Relaxed structures: amorphous SiO2/HfO2 with an oxide layer of 75% U and 25% Nd

Each slab has the added oxide between SiO2 below and HfO2 above. Learned potentials melted, quenched and relaxed it. DFT then relaxed only its middle, for up to 12 steps.

A slab (Hf24Nd2O117Si24U6), relaxed in r2SCAN:
173
Lattice="10.5 0 0 0 10.5 0 0 0 30" pbc="T T F"
O 7.008 1.477 5.159
O 7.602 4.289 5.192
O 7.91 9.407 5.244
O 3.692 1.853 5.359
O 8.846 6.849 5.417
O 3.615 4.779 5.46
O 2.352 7.379 5.535
O 5.194 10.15 5.563
O 0.074 8.82 5.767
Si 6.789 10.482 5.803
Si 7.038 2.917 5.929
O 2.514 9.981 5.861
Si 9.007 8.393 5.97
Si 3.836 0.393 6.113
Si 3.943 3.288 6.114
Si 7.943 5.652 6.064
Si 2.973 6.073 6.282
Si 1.629 8.667 6.255
O 6.534 6.389 6.377
O 5.534 3.272 6.469
O 1.665 5.462 7.033
O 8.116 2.613 7.095
O 2.869 3.189 7.343
O 4.109 6.675 7.288
O 8.678 5.124 7.428
O 6.96 10.434 7.424
O 0.127 3.354 7.647
O 8.649 8.45 7.568
O 3.984 0.674 7.718
Si 5.672 6.67 7.708
Si 1.584 4.051 7.811
Si 9.042 3.619 7.943
O 1.655 8.47 7.882
Si 7.398 9.168 8.344
O 6.181 8.06 8.403
O 5.913 5.393 8.676
Si 3.656 0.758 9.243
O 2.191 0.092 9.45
Si 1.711 9.035 9.404
O 8.993 3.694 9.542
O 1.584 4.304 9.463
O 3.671 2.281 9.682
O 7.79 9.394 9.874
O 4.884 0.072 10.083
O 6.521 3.37 10.102
O 0.237 8.928 10.101
Si 5.875 4.876 10.223
O 8.266 1.401 10.265
O 2.789 8.33 10.423
Si 7.994 2.973 10.56
O 4.439 4.433 10.867
Si 7.978 0.013 10.97
Si 3.869 2.947 11.133
Si 1.48 4.289 11.092
O 6.534 5.884 11.261
Si 5.085 0.364 11.67
O 2.388 3.087 11.734
O 2.151 5.644 11.651
Si 10.441 8.864 11.705
O 0.056 4.051 11.817
O 6.708 0.18 11.991
O 4.741 1.903 12.043
Si 2.907 8.721 12.018
O 9.252 10.136 11.97
O 8.16 3.291 12.127
O 9.78 7.606 12.356
O 1.389 9.228 12.421
O 4.055 9.832 12.365
O 3.425 7.44 12.866
Si 9.541 3.592 12.994
Si 2.694 5.95 13.169
Nd 5.958 6.362 13.358
O 9.842 2.131 13.666
O 6.544 8.77 13.724
O 4.008 5.183 13.796
Hf 8.74 0.51 13.937
O 9.21 4.783 14.052
O 1.453 5.9 14.128
Nd 10.201 7.179 14.559
O 9.354 9.498 14.837
O 6.461 4.397 14.851
O 2.989 0.488 14.959
O 7.182 0.647 15.183
O 7.667 6.814 15.18
O 1.757 8.252 15.326
O 4.95 7.708 15.45
U 6.561 8.921 15.584
O 3.009 3.267 15.66
U 8.046 4.883 15.979
O 8.59 2.948 16.065
U 4.389 4.41 16.107
O 3.133 5.956 16.538
U 3.15 1.086 16.632
O 9.644 5.795 16.632
O 5.179 2.411 16.7
U 2.944 8.038 16.73
O 4.692 9.936 16.898
Hf 7.281 1.688 17.05
O 1.103 1.984 16.967
O 5.763 5.526 17.019
O 7.156 9.2 17.336
O 2.028 9.832 17.489
O 7.067 3.365 18.089
O 1.368 7.43 18.096
O 8.813 1.167 18.315
O 1.333 4.304 18.396
O 4.097 7.868 18.385
O 3.471 1.499 18.523
O 4.002 4.279 18.548
U 0.19 2.578 18.629
O 6.236 0.896 18.702
O 9.345 4.285 18.689
O 9.511 7.814 18.797
Hf 0.046 5.984 18.874
Hf 5.054 6.079 19.04
Hf 0.594 9.191 19.042
Hf 5.451 9.443 18.978
O 0.774 0.707 19.157
Hf 5.344 2.772 19.201
O 6.447 7.513 19.297
O 6.231 4.796 19.918
Hf 7.967 0.831 20.22
Hf 2.579 4.437 20.249
Hf 8.03 4.125 20.262
Hf 8.165 7.968 20.276
Hf 2.571 0.765 20.361
O 1.534 2.661 20.361
O 1.168 5.812 20.438
O 6.926 9.627 20.392
O 4.264 10.061 20.393
O 1.769 9.401 20.484
O 6.823 2.446 20.622
O 9.381 2.487 20.597
O 8.967 6.023 20.583
O 9.437 9.641 20.591
O 4.056 2.605 20.74
O 3.977 5.942 20.665
O 2.928 0.822 22.36
O 8.178 0.805 22.359
O 2.928 4.316 22.353
O 8.178 4.306 22.354
O 2.928 7.824 22.356
O 8.178 7.809 22.357
O 5.457 4.313 22.549
O 0.207 0.815 22.555
O 5.457 0.813 22.552
O 0.207 4.313 22.555
O 0.205 7.818 22.556
O 5.457 7.816 22.551
Hf 4.342 2.564 22.838
Hf 9.593 2.562 22.84
Hf 4.345 6.065 22.834
Hf 9.595 6.062 22.84
Hf 4.341 9.565 22.842
Hf 9.591 9.565 22.843
Hf 1.678 0.818 23.946
Hf 6.927 0.808 23.943
Hf 1.683 4.316 23.941
Hf 6.93 4.308 23.939
Hf 1.68 7.819 23.943
Hf 6.928 7.809 23.942
O 2.975 2.571 24.315
O 8.222 2.557 24.312
O 2.978 6.068 24.307
O 8.227 6.052 24.312
O 2.973 9.569 24.317
O 8.222 9.553 24.317
O 0.532 2.567 24.371
O 5.781 2.561 24.366
O 0.537 6.067 24.366
O 5.784 6.062 24.363
O 0.53 9.57 24.372
O 5.78 9.561 24.37

A slab (Hf24Nd2O117Si24U6), relaxed in r2SCAN:
173
Lattice="10.5 0 0 0 10.5 0 0 0 30" pbc="T T F"
O 0.666 5.363 5.237
O 9.705 2.914 5.319
O 2.442 7.147 5.607
O 10.183 0.298 5.746
O 4.953 0.424 5.678
O 7.594 1.298 5.757
O 0.193 8.203 5.844
O 2.316 9.972 5.844
Si 9.18 1.547 6.096
Si 10.303 4.247 6.053
O 4.221 5.457 6.085
Si 0.956 6.766 6.061
O 5.508 2.968 6.213
O 4.506 8.368 6.306
Si 0.749 9.684 6.309
Si 6.073 1.426 6.36
O 6.653 5.391 6.351
Si 3.874 9.891 6.381
O 9.153 5.271 6.512
Si 3.725 6.947 6.543
Si 5.353 4.503 6.73
O 0.578 3.699 7.374
Si 7.882 5.614 7.356
O 9.308 1.839 7.694
O 0.909 6.389 7.66
O 6.154 0.969 7.926
O 0.769 9.697 7.943
O 3.804 10.355 7.945
O 7.91 7.113 8.007
O 3.369 6.848 8.139
O 5.13 4.514 8.351
Si 10.492 2.656 8.47
O 7.689 4.542 8.577
O 1.204 1.643 8.848
Si 2.011 6.292 8.845
Si 4.909 0.551 8.895
Si 1.065 0.059 9.275
Si 6.308 4.744 9.443
O 2.14 4.82 9.569
O 4.452 1.9 9.667
O 9.926 3.535 9.674
Si 7.767 7.193 9.67
O 6.455 6.254 10.012
O 1.508 7.251 10.06
O 5.04 10.017 10.14
O 2.36 10.06 10.095
O 10.214 10.441 10.159
O 7.47 8.64 10.325
O 9.065 6.605 10.521
O 6.045 3.749 10.668
Si 3.684 9.602 10.928
Si 4.839 2.685 11.034
O 3.744 7.979 11.119
Si 2.232 4.407 11.15
Si 9.813 3.406 11.263
O 3.468 3.444 11.447
O 9.114 1.961 11.54
Si 2.3 7.298 11.476
Si 9.808 0.442 11.645
O 0.882 3.64 11.764
O 8.797 4.505 11.919
O 2.457 5.774 11.987
Si 7.521 8.863 11.96
Si 8.961 6.199 12.13
O 8.757 9.878 12.244
O 5.494 1.918 12.272
O 3.447 10.235 12.422
O 0.658 0.681 12.463
O 7.78 7.3 12.587
O 1.667 8.285 12.578
O 6.21 9.266 12.755
O 10.033 6.269 13.294
O 6.669 4.926 13.447
U 7.113 3.144 13.548
Si 2.621 9.231 13.522
O 7.4 1.387 13.998
O 9.905 2.464 13.995
U 1.157 2.025 14.09
O 2.976 1.957 14.134
Nd 5.182 0.383 14.278
Nd 5.797 7.347 14.308
O 3.901 8.623 14.277
O 1.782 10.078 14.584
O 1.933 6.732 14.72
O 5.433 2.944 14.752
O 4.124 5.514 14.758
U 0.361 6.323 15.441
O 0.978 4.147 15.546
O 8.005 3.6 15.551
O 6.303 9.138 15.598
O 0.083 8.294 15.895
O 0.873 1.344 16.144
U 4.69 4.464 16.156
O 6.183 6.011 16.322
Hf 1.342 9.706 16.637
O 5.749 1.083 16.764
O 8.275 0.54 16.919
O 3.142 3.141 16.94
O 9.611 5.929 16.868
O 3.168 0.3 17.012
U 7.721 2.443 17.121
Hf 1.085 3.044 17.243
O 5.755 3.472 17.389
Hf 6.474 9.818 17.436
O 9.683 2.452 17.817
O 2.172 8.287 17.772
O 5.659 8.091 18.201
U 3.944 1.489 18.285
O 4.51 5.358 18.369
Hf 6.354 6.267 18.354
O 0.493 10.062 18.463
O 7.915 4.415 18.621
O 0.796 4.488 18.686
O 7.989 9.57 18.804
O 4.976 10.306 18.941
O 1.785 2.078 19.026
Hf 9.668 5.685 18.965
Hf 9.405 0.519 19.14
O 7.465 1.787 19.113
O 8.06 6.906 19.193
O 4.464 2.619 19.596
Hf 1.577 8.4 19.66
O 10.498 7.223 19.816
O 3.135 7.092 20.121
Hf 4.635 8.622 20.206
Hf 4.275 5.312 20.335
Hf 0.926 3.269 20.395
Hf 7.896 3.324 20.401
O 5.698 6.81 20.354
O 9.724 2.037 20.454
Hf 8.031 8.457 20.453
O 2.844 9.639 20.676
O 6.205 4.338 20.838
O 9.62 4.547 20.754
O 9.541 9.758 20.798
O 2.567 4.4 20.891
O 6.341 9.44 20.931
O 0.951 3.164 22.518
O 4.454 3.162 22.513
O 7.952 3.166 22.513
O 0.959 8.415 22.5
O 4.454 8.413 22.511
O 7.953 8.415 22.504
O 0.957 0.445 22.697
O 4.458 0.441 22.71
O 7.955 0.443 22.704
O 0.959 5.69 22.702
O 4.456 5.689 22.703
O 7.957 5.693 22.701
Hf 2.707 4.574 22.997
Hf 6.207 4.576 22.992
Hf 9.705 4.578 22.997
Hf 2.706 9.827 22.989
Hf 6.207 9.827 22.994
Hf 9.706 9.83 22.983
Hf 0.955 1.909 24.098
Hf 4.457 1.912 24.099
Hf 7.956 1.914 24.097
Hf 0.959 7.167 24.086
Hf 4.458 7.16 24.093
Hf 7.957 7.165 24.089
O 2.703 0.764 24.517
O 6.209 0.764 24.525
O 9.708 0.766 24.514
O 2.706 3.206 24.473
O 6.204 3.207 24.468
O 9.7 3.21 24.475
O 2.709 6.016 24.518
O 6.207 6.014 24.517
O 9.708 6.021 24.516
O 2.701 8.458 24.464
O 6.21 8.456 24.466
O 9.707 8.461 24.454

A slab (Hf24Nd2O117Si24U6), relaxed in r2SCAN:
173
Lattice="10.5 0 0 0 10.5 0 0 0 31" pbc="T T F"
O 9.567 7.525 5.503
O 6.724 8.22 5.482
O 1.742 6.793 5.959
O 4.538 7.1 6.003
Si 8.147 7.855 6.271
Si 5.357 8.448 6.42
Si 0.199 6.823 6.482
O 7.968 3.675 6.652
O 10.166 5.298 6.731
Si 3.17 6.574 6.731
O 4.016 9.436 6.763
O 6.979 1.038 6.944
O 5.403 3.307 6.932
O 3.407 5.007 6.983
O 7.877 6.436 7.116
O 8.493 9.266 7.053
Si 6.842 2.643 7.28
Si 8.683 5.002 7.338
O 6.141 8.973 7.777
Si 7.304 10.127 7.765
Si 4.506 4.257 7.899
O 0.11 7.643 7.884
O 3.148 7.397 8.136
Si 3.329 9.028 8.211
O 1.824 9.548 8.46
O 5.345 5.358 8.812
O 6.963 2.756 8.89
O 3.683 3.305 8.91
O 8.854 4.557 8.911
Si 0.592 8.653 9.047
O 7.638 0.006 9.292
O 9.391 1.949 9.537
O 4.172 9.455 9.527
O 10.077 9.801 9.531
Si 8.341 3.186 9.621
Si 9.031 0.406 10.073
Si 5.053 6.083 10.242
O 6.114 7.378 10.316
Si 3.924 3.215 10.539
O 0.976 7.904 10.469
Si 4.901 8.511 10.649
O 3.899 7.144 10.86
O 4.652 1.85 11
O 7.869 3.579 11.113
O 4.638 4.685 11.052
O 2.459 3.367 11.208
O 10.358 3.499 11.65
O 8.891 0.402 11.65
O 5.245 9.646 11.727
Si 1.028 8.11 12.087
Si 4.971 0.729 12.201
Si 8.949 4.088 12.192
O 9.038 5.687 12.227
Si 1.274 3.111 12.296
O 1.651 9.528 12.532
O 1.199 1.568 12.737
O 1.985 6.934 12.749
O 10.076 7.972 12.819
O 3.63 0.653 13.092
O 6.205 1.188 13.067
Si 2.088 0.36 13.346
U 3.276 5.453 13.261
O 4.187 3.957 13.495
O 1.557 4.175 13.478
Si 9.268 6.713 13.453
O 8.531 3.483 13.622
Nd 8.253 1.024 13.685
O 5.156 6.457 13.732
O 7.807 7.139 13.984
Si 6.322 7.104 14.639
O 10.118 6.001 14.651
O 1.831 0.322 14.943
O 5.947 8.656 14.894
O 10.259 2.198 15.078
O 2.774 5.905 15.325
O 1.225 8.476 15.606
O 4.87 3.259 15.711
U 9.412 3.679 15.72
O 7.91 10.197 15.789
O 7.75 2.253 16.015
O 6.403 6.443 16.135
Si 6.431 9.578 16.123
O 5.287 0.223 16.188
U 0.997 6.642 16.337
Si 1.384 9.998 16.257
O 8.401 4.985 16.561
O 0.624 4.838 16.857
O 10.491 10.45 16.915
U 5.546 2.155 16.989
Nd 4.375 5.48 17.143
O 9.743 7.368 17.151
Hf 8.75 0.879 17.348
O 2.559 9.883 17.39
O 6.686 8.714 17.523
O 9.692 2.659 17.694
Hf 7.876 6.733 17.652
O 2.688 7.21 17.688
O 3.254 3.669 17.758
O 6.194 3.897 17.8
O 6.757 1.125 18.169
O 9.221 5.544 19.152
O 6.891 5.915 19.178
U 2.851 8.836 19.203
O 8.761 0.198 19.31
O 4.725 7.716 19.285
O 1.003 7.758 19.441
O 8.23 8.051 19.426
O 4.586 10.184 19.431
O 4.752 2.448 19.468
O 1.23 2.477 19.452
U 10.118 3.786 19.558
O 1.349 5.029 19.55
O 4.528 5.066 19.601
Hf 6.311 8.979 19.641
O 1.196 10.208 19.587
Hf 2.983 3.666 19.689
O 8.167 3.052 19.774
Hf 6.266 3.832 19.848
Hf 9.973 9.053 19.944
Hf 8.137 6.442 20.921
Hf 4.688 1.079 21.006
Hf 8.195 1.316 21.045
Hf 4.683 6.452 21.036
O 2.928 7.583 21.008
Hf 1.294 1.114 21.064
Hf 1.179 6.391 21.057
O 2.991 2.257 21.248
O 10.027 2.285 21.217
O 6.412 7.64 21.207
O 6.571 10.29 21.238
O 6.403 2.296 21.323
O 9.883 7.543 21.322
O 9.98 4.989 21.462
O 2.931 5.082 21.527
O 6.485 5.067 21.501
O 2.973 10.255 21.463
O 9.935 10.27 21.535
O 1.207 0.92 23.143
O 4.719 0.921 23.14
O 8.212 0.927 23.14
O 1.216 6.169 23.135
O 4.71 6.172 23.138
O 8.211 6.175 23.135
O 1.213 3.64 23.331
O 4.712 3.642 23.328
O 8.212 3.647 23.335
O 1.21 8.892 23.332
O 4.711 8.894 23.337
O 8.211 8.897 23.331
Hf 2.962 4.758 23.618
Hf 6.461 4.761 23.618
Hf 9.963 4.759 23.618
Hf 2.961 10.006 23.623
Hf 6.461 10.012 23.625
Hf 9.961 10.012 23.624
Hf 1.211 2.173 24.726
Hf 4.713 2.175 24.722
Hf 8.211 2.174 24.727
Hf 1.21 7.42 24.721
Hf 4.71 7.421 24.724
Hf 8.21 7.425 24.72
O 2.964 0.878 25.093
O 6.465 0.88 25.1
O 9.959 0.879 25.101
O 2.962 3.32 25.148
O 6.459 3.323 25.147
O 9.963 3.322 25.15
O 2.962 6.125 25.093
O 6.46 6.129 25.092
O 9.963 6.128 25.089
O 6.461 8.57 25.15
O 9.959 8.569 25.148
O 2.958 8.568 25.151

A slab (Hf24Nd2O117Si24U6), relaxed in r2SCAN:
173
Lattice="10.5 0 0 0 10.5 0 0 0 30" pbc="T T F"
O 8.241 4.316 5.04
O 5.349 4.508 5.172
O 0.232 5.026 5.159
O 10.277 2.437 5.561
O 2.716 5.594 5.573
O 0.695 7.567 5.629
Si 9.689 3.949 5.745
O 0.072 10.287 5.808
Si 6.854 4.629 5.854
O 8.18 1.117 6.002
Si 1.188 6.043 5.976
O 2.595 9.152 5.988
Si 3.985 4.705 6.098
O 5.634 1.477 6.221
O 3.477 3.138 6.336
Si 0.996 9.025 6.296
Si 9.772 1.103 6.359
O 6.851 6.189 6.364
O 5.046 8.304 6.801
Si 7.044 1.832 6.916
Si 4.295 1.884 7.034
O 6.988 3.467 7.006
Si 3.743 9.258 7.137
O 4.532 5.652 7.348
Si 5.669 6.847 7.304
O 3.729 0.395 7.351
O 9.613 4.097 7.372
O 0.929 5.877 7.588
O 0.747 9.041 7.907
O 9.845 1.242 8.011
O 7.288 1.22 8.412
O 4.702 2.615 8.418
Si 10.188 5.199 8.411
O 3.22 8.6 8.53
O 8.946 6.193 8.695
O 6.398 7.083 8.729
Si 8.723 1.188 9.158
Si 1.728 8.692 9.166
O 6.608 4.598 9.371
Si 7.434 6.037 9.492
Si 5.303 3.597 9.561
O 0.372 4.822 9.829
O 1.28 7.325 9.897
O 8.942 10.285 9.942
O 4.003 4.502 9.981
O 8.848 2.412 10.201
O 1.706 9.818 10.331
O 5.596 2.631 10.807
Si 0.982 6.011 10.766
O 7.606 6.281 11.12
Si 3.228 4.266 11.381
O 2.324 2.933 11.5
Si 8.948 10.009 11.52
O 2.267 5.542 11.583
Si 8.867 2.459 11.839
O 10.367 6.369 11.891
O 7.924 8.827 11.89
Si 1.404 9.793 11.926
O 10.329 9.225 12.042
O 5.961 0.605 12.285
O 8.778 0.885 12.313
O 10.306 3.018 12.288
O 7.597 3.251 12.434
O 1.287 0.788 12.465
O 4.355 4.163 12.533
Si 1.27 2.398 12.62
O 4.533 7.185 12.707
O 2.401 8.857 12.752
U 5.671 2.265 12.895
Nd 6.029 5.647 12.913
U 8.933 7.316 12.92
Si 3.658 8.18 13.585
O 3.889 1.392 13.9
O 1.629 2.819 14.132
O 4.67 9.344 14.116
O 8.194 5.517 14.182
O 7.565 8.131 14.346
O 5.754 3.781 14.492
O 9.976 7.569 14.469
Si 4.632 0.256 14.839
O 8.74 2.016 14.804
O 6.122 0.976 14.923
O 3.091 7.474 14.925
O 1.041 0.476 15.605
Si 8.273 5.222 15.802
U 2.237 1.85 15.931
O 9.479 9.776 15.87
O 3.765 0.326 16.185
U 7.971 1.133 16.17
U 8.398 8.14 16.219
O 3.591 3.107 16.395
O 7.654 3.875 16.387
O 7.293 6.471 16.419
Hf 5.577 3.649 16.493
O 9.65 5.744 16.49
Hf 3.212 7.542 16.874
O 7.235 9.939 16.899
O 0.786 3.404 16.964
O 2.247 5.744 17.147
O 4.918 8.457 17.266
O 5.146 5.308 17.413
O 1.708 8.656 17.396
O 9.444 1.419 17.541
Hf 0.312 10 17.518
O 6.215 2.042 17.578
O 1.617 1.023 18.035
U 0.66 5.031 18.013
O 9.323 8.234 17.983
O 9.644 3.755 19.045
O 3.743 7.138 19.096
Hf 5.245 8.814 19.147
O 4.161 0.118 19.169
Hf 0.339 2.033 19.25
O 4.654 3.429 19.345
O 10.101 0.057 19.397
Hf 5.616 1.556 19.432
O 1.749 3.76 19.351
Hf 5.262 5.537 19.362
O 0.943 6.391 19.568
O 6.413 7.253 19.57
O 6.771 10.139 19.653
O 7.026 4.846 19.992
Nd 8.621 7.025 20.213
O 7.193 1.965 20.544
Hf 8.486 0.157 20.631
O 1.652 8.959 20.568
O 1.799 1.699 20.711
Hf 3.149 3.355 20.686
Hf 8.4 3.654 20.689
Hf 2.526 7.238 20.678
Hf 2.86 10.495 20.72
O 3.897 5.333 21.033
O 9.633 1.913 21.085
O 4.192 8.775 21.105
O 4.326 1.712 21.191
O 9.195 8.897 21.218
O 9.507 5.242 21.256
O 3.01 0.067 22.798
O 8.26 0.07 22.801
O 3.012 3.573 22.8
O 8.261 3.567 22.8
O 3.011 7.069 22.799
O 8.26 7.071 22.799
O 0.287 0.067 22.996
O 5.54 0.069 22.996
O 0.291 3.568 22.996
O 5.54 3.568 22.997
O 0.289 7.064 22.996
O 5.54 7.07 22.995
Hf 4.428 1.818 23.28
Hf 9.676 1.818 23.282
Hf 4.426 5.319 23.283
Hf 9.676 5.316 23.283
Hf 4.426 8.82 23.282
Hf 9.675 8.816 23.282
Hf 1.762 0.066 24.383
Hf 7.014 0.068 24.387
Hf 1.764 3.568 24.386
Hf 7.013 3.568 24.387
Hf 1.763 7.065 24.386
Hf 7.012 7.069 24.385
O 0.619 1.818 24.809
O 3.06 1.82 24.751
O 5.868 1.818 24.811
O 8.31 1.821 24.758
O 0.617 5.316 24.812
O 3.06 5.321 24.758
O 5.866 5.32 24.81
O 8.307 5.319 24.754
O 0.619 8.816 24.806
O 3.061 8.818 24.756
O 5.869 8.821 24.809
O 8.311 8.819 24.758

A slab (Hf24Nd2O117Si24U6), relaxed in r2SCAN:
173
Lattice="10.5 0 0 0 10.5 0 0 0 30" pbc="T T F"
O 6.974 1.133 5.037
O 4.211 0.313 5.218
O 9.504 0.503 5.227
O 8.792 3.213 5.227
O 1.548 0.157 5.262
Si 8.408 1.641 5.626
O 10.424 8.464 5.755
Si 5.689 0.572 5.888
Si 2.854 0.858 5.934
O 9.564 5.928 5.875
Si 0.152 10.073 5.921
O 3.076 2.492 6.009
Si 8.686 4.574 6.172
O 7.142 5.053 6.154
O 6.045 9.573 6.382
Si 9.586 7.378 6.652
O 4.683 4.481 6.771
O 8.088 7.968 6.752
O 5.433 1.809 6.925
Si 4.251 2.934 7.07
Si 5.97 5.375 7.218
O 8.391 1.663 7.261
O 5.741 6.997 7.297
Si 6.633 8.383 7.295
O 2.651 0.529 7.544
O 0.504 2.255 7.599
O 0.215 10.229 7.556
O 9.149 4.119 7.666
Si 9.465 2.589 8.063
Si 1.196 0.878 8.178
O 10.138 7.206 8.186
O 3.826 2.789 8.61
O 6.43 4.784 8.654
O 6.766 9.087 8.737
O 4.669 0.199 9.419
O 9.199 2.202 9.624
Si 0.29 7.372 9.621
O 1.804 7.971 9.586
Si 4.534 1.802 9.736
O 1.379 0.979 9.759
Si 5.535 9.382 9.823
O 6.079 2.233 10.011
O 4.467 8.135 9.975
Si 6.827 5.294 10.212
O 0.291 5.909 10.327
O 9.778 8.357 10.444
O 1.506 3.571 10.465
O 7.36 6.842 10.489
Si 3.065 7.503 10.537
O 2.893 5.869 10.629
O 8.011 4.316 10.832
Si 1.863 2.05 10.889
O 3.508 1.975 11.011
Si 1.511 5.085 11.046
O 6.478 9.667 11.117
U 7.845 2.022 11.154
O 5.546 5.079 11.166
U 8.188 8.468 11.71
O 9.215 0.243 11.789
O 2.784 7.959 12.046
O 1.078 1.64 12.222
O 6.649 1.788 12.528
O 9.139 2.88 12.581
O 1.125 5.066 12.623
O 0.916 9.584 12.715
Si 0.054 0.469 12.772
Si 5.462 5.101 12.821
O 9.087 6.838 12.81
O 3.488 10.418 12.85
U 9.123 4.843 12.986
Si 2.486 9.213 13.024
O 4.473 3.895 13.268
O 7.059 4.915 13.288
O 4.742 6.386 13.42
O 7.71 9.067 13.391
Nd 4.468 1.692 13.781
O 10.065 0.765 14.247
Nd 2.827 5.57 14.322
O 2.602 8.565 14.525
O 9.46 4.362 14.812
O 2.334 3.098 14.869
O 6.266 1.004 15.262
O 0.745 6.578 15.384
Hf 7.498 9.826 15.537
O 2.111 0.536 15.619
O 6.217 8.407 15.564
O 9.389 9.015 15.691
Si 2.596 9.477 15.9
O 4.608 2.598 16.083
Hf 0.015 0.2 16.171
O 7.22 3.377 16.266
Si 6.167 2.178 16.436
O 8.621 1.123 16.468
O 4.017 9.637 16.534
O 2.874 4.833 16.575
U 2.56 2.655 16.7
O 1.295 8.971 16.735
O 0.47 2.223 16.774
Hf 9.128 3.311 16.832
U 10.192 7.223 16.799
O 8.346 7.109 17.209
O 4.271 6.835 17.389
Hf 5.39 8.464 17.37
O 9.917 5.078 17.508
O 7.16 9.707 17.527
Si 3.223 5.75 17.913
O 6.195 1.676 17.985
O 1.773 6.464 18.243
O 10.07 10.402 18.162
O 3.13 1.702 18.351
Hf 8.161 0.678 18.586
O 9.129 2.497 18.695
O 7.014 4.948 18.706
O 1.287 3.505 18.963
O 3.686 4.749 19.079
O 9.979 7.451 19.134
O 6.383 7.696 19.114
O 4.49 9.504 19.078
Hf 0.45 1.508 19.525
Hf 0.524 5.367 19.462
U 7.872 6.358 19.46
Hf 4.888 1.087 19.591
O 6.755 0.325 20.049
O 1.441 10.226 20.035
O 9.171 5.164 20.294
O 9.399 0.45 20.403
Hf 2.786 3.683 20.61
Hf 10.212 9.024 20.563
Hf 6.122 9.03 20.732
Hf 3.055 9.066 20.711
O 4.492 2.525 20.88
O 1.632 5.22 20.993
O 8.163 8.043 20.973
O 1.356 2.248 21.122
O 4.595 7.744 21.141
O 1.305 7.947 21.128
O 4.517 10.415 21.255
O 2.961 3.711 22.775
O 6.472 3.708 22.778
O 9.968 3.71 22.778
O 2.964 8.958 22.77
O 6.472 8.958 22.772
O 9.967 8.959 22.771
O 2.963 1.181 22.97
O 6.468 1.181 22.967
O 9.965 1.182 22.972
O 2.966 6.43 22.97
O 6.465 6.429 22.966
O 9.964 6.429 22.971
Hf 1.214 2.297 23.261
Hf 4.715 2.295 23.254
Hf 8.217 2.299 23.259
Hf 1.214 7.544 23.252
Hf 4.716 7.545 23.255
Hf 8.215 7.547 23.253
Hf 2.964 4.959 24.362
Hf 6.465 4.961 24.361
Hf 9.964 4.96 24.364
Hf 2.964 10.206 24.357
Hf 6.467 10.21 24.357
Hf 9.965 10.207 24.358
O 1.217 3.663 24.738
O 4.712 3.664 24.726
O 8.22 3.664 24.736
O 1.217 8.91 24.727
O 4.716 8.913 24.725
O 8.218 8.913 24.728
O 1.214 0.852 24.788
O 4.716 0.854 24.779
O 8.215 0.856 24.786
O 1.214 6.106 24.785
O 4.716 6.107 24.788
O 8.211 6.108 24.785
